Relaxed structures: I4/mcm Zr2Ni(110) on Fm-3m Rh(111)

1 cell of Zr2Ni(110) on 4 of Rh(111), with [1-11] along [10-1]; the film is strained by +2.5% and +1.9% in the plane and −2.4% along its normal. The learned potential PET-MAD placed the film on the substrate, for up to three pairs of terminations. DFT then relaxed up to 6 Å on each side of the interface, with the rest of the substrate held and the rest of the film rigid, and the same atoms of each slab alone.

The interface (6 Ni, 24 Rh and 12 Zr atoms), relaxed in r2SCAN+rVV10:
42
Lattice="5.3662 0 0 -2.6831 4.6473 0 0 0 38.4" pbc="T T F"
Rh 1.344 0.774 6.852
Rh 4.027 0.774 6.852
Rh 0.002 3.098 6.852
Rh 2.685 3.098 6.852
Rh 0.001 1.547 8.991
Rh 2.684 1.547 8.991
Rh -1.341 3.871 8.991
Rh 1.342 3.871 8.991
Rh 0.006 0.005 11.153
Rh 2.689 0.005 11.153
Rh -1.336 2.328 11.153
Rh 1.347 2.328 11.153
Rh 1.347 0.779 13.34
Rh 4.025 0.78 13.333
Rh 0.003 3.106 13.335
Rh 2.691 3.101 13.361
Rh 0.008 1.548 15.462
Rh 2.693 1.518 15.541
Rh -1.306 3.888 15.541
Rh 1.327 3.888 15.534
Rh 1.357 2.338 17.685
Rh 4.015 2.339 17.699
Rh 2.686 4.636 17.69
Rh 2.684 0.008 18.639
Zr 0.015 1.553 19.817
Zr 2.664 3.079 19.882
Zr -0.003 4.642 21.148
Ni 4.022 2.312 22.037
Ni 2.677 4.642 22.037
Zr 1.329 2.31 22.779
Zr 3.991 0.749 24.253
Zr -1.337 3.864 24.254
Zr 1.327 2.306 25.728
Ni 4.01 2.304 26.474
Ni 2.67 4.63 26.472
Zr -0.014 4.631 27.222
Zr 0.011 1.549 28.74
Zr 2.642 3.068 28.736
Zr -0.018 4.627 30.15
Ni 4.008 2.312 30.937
Ni 2.664 4.636 30.937
Zr 1.327 2.308 31.558

The strained slab of I4/mcm Zr2Ni(110) alone (6 Ni and 12 Zr atoms), relaxed in r2SCAN+rVV10:
18
Lattice="5.3662 0 0 -2.6831 4.6473 0 0 0 25.6" pbc="T T F"
Zr 0.069 1.589 7.079
Zr 2.584 3.017 7.08
Zr -0.015 4.626 8.211
Ni 4.01 2.301 9.076
Ni 2.67 4.625 9.069
Zr 1.328 2.302 9.857
Zr 3.989 0.736 11.283
Zr -1.331 3.864 11.283
Zr 1.329 2.301 12.771
Ni 4.012 2.299 13.518
Ni 2.672 4.625 13.515
Zr -0.012 4.625 14.266
Zr 0.013 1.544 15.784
Zr 2.644 3.063 15.779
Zr -0.016 4.622 17.193
Ni 4.01 2.307 17.981
Ni 2.666 4.63 17.981
Zr 1.33 2.303 18.601

The interface (6 Ni, 24 Rh and 12 Zr atoms), relaxed in r2SCAN+rVV10:
42
Lattice="5.3662 0 0 -2.6831 4.6473 0 0 0 38.4" pbc="T T F"
Rh 1.344 0.774 7.108
Rh 4.027 0.774 7.108
Rh 0.002 3.098 7.108
Rh 2.685 3.098 7.108
Rh 0.001 1.547 9.247
Rh 2.684 1.547 9.247
Rh -1.341 3.871 9.247
Rh 1.342 3.871 9.247
Rh 0.006 0.005 11.41
Rh 2.689 0.005 11.41
Rh -1.336 2.328 11.41
Rh 1.347 2.328 11.41
Rh 1.354 0.778 13.604
Rh 4.036 0.784 13.608
Rh 0.009 3.106 13.604
Rh 2.699 3.107 13.599
Rh 0.031 1.564 15.79
Rh 2.676 1.567 15.774
Rh -1.326 3.872 15.781
Rh 1.354 3.86 15.762
Rh 2.743 0.033 17.94
Rh 5.311 0.034 17.95
Rh 4.032 2.261 17.966
Rh 1.33 2.314 18.187
Zr -1.367 3.882 19.883
Ni 2.789 1.52 20.149
Ni 1.35 3.997 20.143
Zr 0.15 1.653 20.98
Zr 2.765 0.047 22.532
Zr 2.742 3.122 22.577
Zr 0.086 1.595 24.027
Ni 2.782 1.601 24.786
Ni 1.443 3.927 24.784
Zr -1.241 3.926 25.529
Zr 4.151 0.845 27.032
Zr 1.416 2.364 27.032
Zr -1.243 3.93 28.502
Ni 2.782 1.611 29.268
Ni 1.439 3.93 29.268
Zr 0.102 1.608 30.162
Zr 2.703 0.02 31.298
Zr 2.863 3.207 31.309

The strained slab of I4/mcm Zr2Ni(110) alone (6 Ni and 12 Zr atoms), relaxed in r2SCAN+rVV10:
18
Lattice="5.3662 0 0 -2.6831 4.6473 0 0 0 25.6" pbc="T T F"
Zr -1.207 3.927 7.051
Ni 2.817 1.604 7.602
Ni 1.474 3.926 7.632
Zr 0.133 1.601 8.432
Zr 2.798 0.045 9.826
Zr 2.837 3.158 9.826
Zr 0.134 1.602 11.37
Ni 2.817 1.601 12.08
Ni 1.477 3.927 12.077
Zr -1.207 3.925 12.823
Zr 4.186 0.844 14.325
Zr 1.45 2.364 14.325
Zr -1.208 3.929 15.795
Ni 2.816 1.61 16.561
Ni 1.474 3.929 16.561
Zr 0.136 1.608 17.455
Zr 2.738 0.02 18.591
Zr 2.897 3.207 18.602
